Relaxed point defects in Al2SeO6 (Pnnm)

Each is one defect in a periodic cell, named by the atoms that it adds and removes. Nearby atoms may have rearranged, and its site needn't be the most stable one. Unless it was free, the lattice is the bulk crystal's, which may come from another functional.

Se in place of one O atom (Al24O71Se13, charge -1, atomic moments summing to 0.9 μB), loosely relaxed in r2SCAN:
108
Lattice="-4.4746 -4.7742 -7.9274 -4.4746 -4.7742 7.9274 -4.4746 9.5484 0" pbc="T T T"
O -5.512 -3.176 -6.619
O -7.952 3.174 -6.619
Al -4.447 -4.743 -6.423
Al -6.716 -2.395 -5.478
Al -6.745 2.396 -5.471
O -5.673 -5.534 -5.251
O -5.73 -0.768 -5.264
O -7.737 0.778 -5.255
O -7.628 5.52 -5.236
Se -6.709 -4.77 -3.964
O -5.817 -3.261 -3.956
O -7.617 -1.519 -3.966
Se -6.732 -0.011 -3.959
O -5.826 1.488 -3.969
O -3.078 -1.707 -3.9
O -10.292 1.517 -3.941
O -7.6 3.233 -3.947
Se -6.676 4.715 -3.927
O -5.71 -5.553 -2.659
O -7.733 -3.986 -2.677
O -10.193 -0.767 -2.668
O -5.716 -0.786 -2.665
O -7.735 0.78 -2.681
O -3.316 0.813 -2.61
O -5.685 3.93 -2.644
O -7.683 5.508 -2.645
Al -6.746 -7.156 -2.456
Al -6.716 -2.394 -2.444
Al -6.687 2.346 -2.445
Al -6.704 7.155 -2.391
Al -9.016 -4.76 -1.551
O -8.118 -6.406 -1.535
Al -8.97 0.031 -1.534
Al -4.485 -0.009 -1.496
Al -8.919 4.764 -1.524
Al -4.474 4.77 -1.501
O -5.482 -3.18 -1.292
O -9.997 -3.122 -1.34
O -7.96 -1.568 -1.336
O -3.48 -1.61 -1.27
O -9.968 1.633 -1.267
O -5.502 1.584 -1.263
O -7.896 3.137 -1.32
O -3.484 3.168 -1.288
O -5.497 6.346 -1.25
Se -9.073 -7.179 -0.104
O -9.96 -5.607 -0.078
O -8.13 -3.825 -0.051
Se -8.984 -2.331 -0.058
O -12.62 0.805 -0.073
Se -4.48 -2.392 0.015
O -5.382 -0.888 0.01
O -0.934 -0.928 0.031
O -9.858 -0.825 -0.024
O -8.006 0.863 -0.045
O -3.59 0.873 0.027
Se -8.866 2.377 0
Se -4.477 2.379 0.011
O -9.697 3.916 -0.026
O -5.37 3.887 0.015
O -3.584 5.646 0.018
O -8.022 5.68 0.005
Se -4.486 7.153 0.021
Se -7.511 -6.165 1.088
O -10.063 -3.084 1.234
O -7.947 -1.583 1.249
O -5.482 -3.185 1.298
O -3.474 -1.601 1.309
O -9.823 1.566 1.339
O -5.477 1.606 1.313
O -7.84 3.165 1.262
O -3.466 3.164 1.301
O -5.478 6.368 1.324
Al -9.114 -4.601 1.528
Al -8.915 -0.026 1.517
Al -4.483 -0.005 1.532
Al -8.887 4.77 1.516
Al -4.478 4.766 1.52
Al -2.219 -2.365 2.447
Al -6.74 -2.391 2.453
Al -6.684 2.391 2.463
O -7.849 -3.84 2.624
O -5.538 -5.621 2.659
O -10.15 -0.823 2.688
O -5.733 -0.767 2.656
O -7.721 0.8 2.661
O -3.252 0.783 2.678
Al -10.917 2.28 2.686
O -5.688 3.998 2.687
O -7.692 5.569 2.663
O -7.674 -1.461 3.943
O -3.118 -1.498 3.917
Se -6.75 -4.773 3.994
O -5.85 -3.164 3.975
Se -6.745 0.01 3.955
O -5.833 1.514 3.964
O -7.606 3.273 3.954
Se -6.716 4.786 3.968
O -10.163 1.387 4.073
O -5.763 -0.755 5.229
O -7.738 5.541 5.247
O -5.691 -5.601 5.332
O -7.749 0.797 5.259
Al -6.775 -2.384 5.432
Al -6.752 2.398 5.464
Al -8.973 4.739 6.412
O -5.607 -3.214 6.622
O -7.951 3.145 6.649

Se in place of one O atom (Al24O71Se13, charge -3, atomic moments summing to 0.9 μB), loosely relaxed in r2SCAN:
108
Lattice="-4.4746 -4.7742 -7.9274 -4.4746 -4.7742 7.9274 -4.4746 9.5484 0" pbc="T T T"
O -5.487 -3.242 -6.568
O -7.972 3.073 -6.581
Al -8.973 4.741 -6.325
Al -6.677 -2.412 -5.479
Al -6.692 2.347 -5.448
O -5.718 -5.587 -5.245
O -5.691 -0.815 -5.234
O -7.745 0.755 -5.227
O -7.768 5.558 -5.136
O -7.598 -1.521 -3.989
Se -6.703 -0.017 -3.961
O -10.298 1.504 -4.036
Se -6.723 -4.767 -3.948
O -5.822 -3.27 -3.95
O -3.136 -1.506 -3.947
O -5.808 1.497 -3.937
O -7.599 3.252 -3.947
Se -6.707 4.769 -3.937
O -5.689 -5.526 -2.696
O -7.733 -3.975 -2.689
O -10.195 -0.783 -2.689
O -5.674 -0.79 -2.682
O -7.695 0.774 -2.686
O -3.255 0.778 -2.678
O -5.674 3.975 -2.671
O -7.719 5.555 -2.623
Al -6.703 -7.147 -2.481
Al -6.751 -2.361 -2.439
Al -2.254 -2.397 -2.439
Al -6.715 2.381 -2.445
O -9.819 1.654 -1.569
Al -8.958 -4.78 -1.526
Al -4.477 -4.771 -1.492
Al -8.935 0.019 -1.502
Al -4.474 0.002 -1.526
Al -4.461 4.762 -1.526
O -7.916 -6.294 -1.399
O -10.042 -3.317 -1.42
O -7.941 -1.538 -1.397
O -5.487 -3.132 -1.303
O -3.462 -1.583 -1.293
O -5.466 1.606 -1.297
O -3.444 3.155 -1.297
O -7.841 3.257 -1.316
O -5.503 6.356 -1.281
Se -8.88 -7.142 -0.002
O -9.848 -5.701 -0.002
O -5.354 -5.505 -0.002
O -8.09 -3.941 -0.002
Se -9.033 -2.441 -0.002
Se -4.49 -2.37 -0.002
O -5.367 -0.856 -0.002
O -0.864 -0.883 -0.002
O -10.111 -0.468 -0.002
Se -11.731 0.679 -0.003
O -7.976 0.816 -0.002
O -3.567 0.873 -0.002
Se -8.875 2.414 -0.002
Se -4.452 2.38 -0.002
O -5.345 3.882 -0.002
O -3.589 5.623 -0.002
O -8.03 5.721 -0.002
Se -4.475 7.136 -0.002
O -5.487 -3.132 1.299
O -3.462 -1.583 1.289
O -5.466 1.606 1.293
O -3.444 3.155 1.293
O -7.841 3.257 1.312
O -5.503 6.356 1.277
O -7.916 -6.294 1.395
O -10.042 -3.317 1.416
O -7.941 -1.538 1.393
Al -8.958 -4.779 1.521
Al -4.477 -4.771 1.489
Al -8.935 0.018 1.499
Al -4.474 0.002 1.521
Al -4.462 4.762 1.522
O -9.819 1.654 1.565
Al -6.751 -2.361 2.435
Al -2.254 -2.397 2.434
Al -6.716 2.381 2.441
Al -6.704 -7.147 2.477
O -7.72 5.555 2.619
O -5.69 -5.526 2.692
O -7.733 -3.975 2.685
O -10.196 -0.783 2.684
O -5.674 -0.789 2.678
O -7.695 0.774 2.682
O -3.255 0.777 2.674
O -5.675 3.975 2.667
Se -6.724 -4.767 3.945
O -5.822 -3.27 3.945
O -3.135 -1.505 3.943
O -5.808 1.497 3.933
O -7.598 3.251 3.944
Se -6.707 4.769 3.933
O -7.598 -1.522 3.985
Se -6.703 -0.017 3.957
O -10.298 1.504 4.032
O -7.767 5.557 5.132
O -5.718 -5.587 5.24
O -5.69 -0.815 5.229
O -7.744 0.756 5.223
Al -6.691 2.347 5.444
Al -6.676 -2.411 5.475
Al -8.973 4.742 6.321
O -5.489 -3.243 6.563
O -7.972 3.073 6.577

Se in place of one Al atom (Al23O72Se13, charge +3), loosely relaxed in r2SCAN:
108
Lattice="-4.4746 -4.7742 -7.9274 -4.4746 -4.7742 7.9274 -4.4746 9.5484 0" pbc="T T T"
O -5.485 -3.255 -6.641
O -7.938 3.252 -6.642
Se -8.948 4.773 -6.452
Al -6.752 -2.368 -5.419
Al -6.672 2.368 -5.418
O -5.577 -5.548 -5.325
O -5.708 -0.796 -5.254
O -7.716 0.795 -5.254
O -7.849 5.549 -5.324
O -3.148 -1.515 -4.001
O -10.276 1.514 -4.001
Se -6.769 -4.707 -3.878
O -5.821 -3.256 -3.948
O -7.616 -1.501 -3.936
Se -6.711 0 -3.941
O -5.807 1.5 -3.936
O -7.604 3.253 -3.948
Se -6.656 4.703 -3.88
O -5.698 -5.529 -2.69
O -10.182 -0.772 -2.667
O -5.696 -0.773 -2.659
O -7.726 0.772 -2.659
O -3.241 0.772 -2.667
O -7.723 5.53 -2.69
O -7.747 -3.961 -2.639
O -5.675 3.961 -2.639
Al -2.298 -2.379 -2.485
Al -11.125 2.38 -2.486
Al -6.708 -2.338 -2.39
Al -6.715 2.338 -2.391
Al -4.474 -4.774 -1.492
Al -9.006 -4.726 -1.514
Al -8.96 0.002 -1.502
Al -4.463 -0.002 -1.502
Al -4.416 4.726 -1.514
O -7.911 -6.372 -1.323
O -5.481 -3.169 -1.294
O -9.994 -3.147 -1.283
O -7.959 -1.6 -1.269
O -3.459 -1.611 -1.294
O -9.965 1.611 -1.295
O -5.465 1.6 -1.27
O -3.428 3.147 -1.283
O -7.941 3.168 -1.294
O -5.511 6.372 -1.323
Se -8.907 -7.102 -0.077
Se -4.516 7.103 -0.075
O -9.873 -5.685 -0.004
O -5.377 -5.656 -0.004
O -8.104 -3.903 0.005
Se -8.973 -2.372 0.015
Se -4.476 -2.391 0.003
O -9.868 -0.869 0.017
O -5.364 -0.885 0.002
O -0.924 -0.819 0.034
O -12.5 0.82 0.034
O -8.059 0.885 0.002
O -3.555 0.869 0.017
Se -8.948 2.391 0.002
Se -4.451 2.372 0.014
O -5.319 3.903 0.004
O -8.046 5.656 -0.004
O -3.55 5.685 -0.004
O -7.964 -6.399 1.266
O -9.996 -3.16 1.301
O -5.478 -3.165 1.294
O -7.963 -1.61 1.307
O -3.445 -1.604 1.289
O -9.978 1.603 1.289
O -5.46 1.61 1.306
O -7.946 3.164 1.294
O -3.428 3.16 1.301
O -5.46 6.399 1.266
Al -8.98 -4.753 1.531
Al -4.475 -4.775 1.51
Al -8.943 0.01 1.513
Al -4.48 -0.011 1.514
Al -4.444 4.753 1.531
Al -6.685 -7.117 2.413
Al -6.71 -2.381 2.438
Al -6.713 2.381 2.437
Al -6.739 7.117 2.414
O -5.709 -5.546 2.663
O -7.733 -3.992 2.662
O -10.205 -0.768 2.681
O -5.698 -0.782 2.672
O -7.727 0.782 2.672
O -3.218 0.768 2.682
O -5.691 3.991 2.661
O -7.715 5.545 2.663
Se -6.738 -4.767 3.945
O -3.063 -1.479 3.908
O -10.363 1.477 3.908
Se -6.686 4.766 3.945
O -5.817 -3.278 3.965
O -7.608 -1.506 3.963
Se -6.712 -0.001 3.953
O -5.817 1.505 3.962
O -7.607 3.278 3.965
O -5.723 -5.581 5.245
O -7.699 5.581 5.245
O -5.695 -0.782 5.257
O -7.728 0.782 5.257
Al -6.714 -2.388 5.454
Al -6.709 2.388 5.454
Al -4.474 -4.774 6.277
O -5.433 -3.18 6.63
O -7.99 3.18 6.63

Se in place of one Al atom (Al23O72Se13, charge +2, atomic moments summing to 0.9 μB), loosely relaxed in r2SCAN:
108
Lattice="-4.4746 -4.7742 -7.9274 -4.4746 -4.7742 7.9274 -4.4746 9.5484 0" pbc="T T T"
O -5.516 -3.154 -6.655
O -7.908 3.154 -6.655
Se -4.475 -4.774 -6.404
Al -6.75 -2.367 -5.435
Al -6.674 2.366 -5.435
O -5.707 -0.787 -5.252
O -7.716 0.786 -5.252
O -5.66 -5.587 -5.242
O -7.765 5.587 -5.241
O -5.824 -3.268 -3.958
O -3.136 -1.512 -3.99
O -10.288 1.511 -3.99
O -7.599 3.268 -3.958
Se -6.764 -4.733 -3.899
O -7.612 -1.504 -3.943
Se -6.712 0 -3.948
O -5.811 1.504 -3.943
Se -6.658 4.734 -3.899
O -5.714 -5.537 -2.671
O -7.748 -3.964 -2.653
O -10.18 -0.776 -2.669
O -5.698 -0.776 -2.663
O -7.725 0.776 -2.663
O -3.243 0.775 -2.669
O -5.675 3.964 -2.653
O -7.709 5.537 -2.67
Al -2.27 -2.38 -2.47
Al -11.152 2.38 -2.47
Al -6.708 -2.354 -2.411
Al -6.716 2.354 -2.411
Al -4.475 -4.774 -1.502
Al -8.991 -4.734 -1.516
Al -8.957 0.001 -1.508
Al -4.466 -0.001 -1.508
Al -4.432 4.734 -1.516
O -7.927 -6.359 -1.323
O -5.482 -3.169 -1.298
O -9.981 -3.15 -1.285
O -7.95 -1.6 -1.28
O -3.46 -1.61 -1.296
O -9.963 1.61 -1.297
O -5.474 1.6 -1.28
O -3.442 3.15 -1.285
O -7.942 3.168 -1.297
O -5.496 6.359 -1.323
Se -8.925 -7.104 -0.066
Se -4.498 7.103 -0.066
O -9.863 -5.655 -0.009
O -5.374 -5.656 -0.002
O -8.08 -3.895 0
Se -8.959 -2.376 0.009
Se -4.476 -2.39 -0.001
O -9.856 -0.872 0.013
O -5.366 -0.885 -0.001
O -0.931 -0.887 -0.032
O -12.492 0.887 -0.032
O -8.058 0.885 -0.001
O -3.567 0.871 0.013
Se -8.948 2.39 -0.001
Se -4.464 2.375 0.009
O -5.343 3.894 0
O -8.05 5.656 -0.003
O -3.56 5.654 -0.009
O -7.954 -6.39 1.272
O -9.972 -3.164 1.302
O -5.48 -3.165 1.291
O -7.951 -1.606 1.301
O -3.454 -1.607 1.292
O -9.97 1.607 1.291
O -5.473 1.606 1.301
O -7.943 3.165 1.291
O -3.451 3.163 1.302
O -5.47 6.39 1.271
Al -8.965 -4.761 1.526
Al -4.475 -4.774 1.507
Al -8.942 0.009 1.512
Al -4.482 -0.009 1.512
Al -4.459 4.76 1.526
Al -6.679 -7.117 2.427
Al -6.71 -2.382 2.44
Al -6.714 2.382 2.44
Al -6.745 7.116 2.427
O -5.701 -5.542 2.663
O -7.727 -3.992 2.665
O -10.194 -0.767 2.674
O -5.7 -0.782 2.67
O -7.724 0.781 2.67
O -3.23 0.766 2.674
O -5.697 3.992 2.665
O -7.722 5.542 2.664
O -3.11 -1.493 3.942
O -10.313 1.494 3.942
Se -6.727 -4.767 3.953
O -5.819 -3.271 3.963
O -7.607 -1.506 3.961
Se -6.712 0 3.956
O -5.816 1.505 3.961
O -7.604 3.271 3.963
Se -6.697 4.767 3.953
O -5.712 -5.569 5.245
O -7.711 5.569 5.245
O -5.699 -0.778 5.255
O -7.725 0.778 5.255
Al -6.715 -2.386 5.461
Al -6.708 2.386 5.462
Al -4.474 -4.774 6.323
O -5.458 -3.169 6.625
O -7.965 3.169 6.625
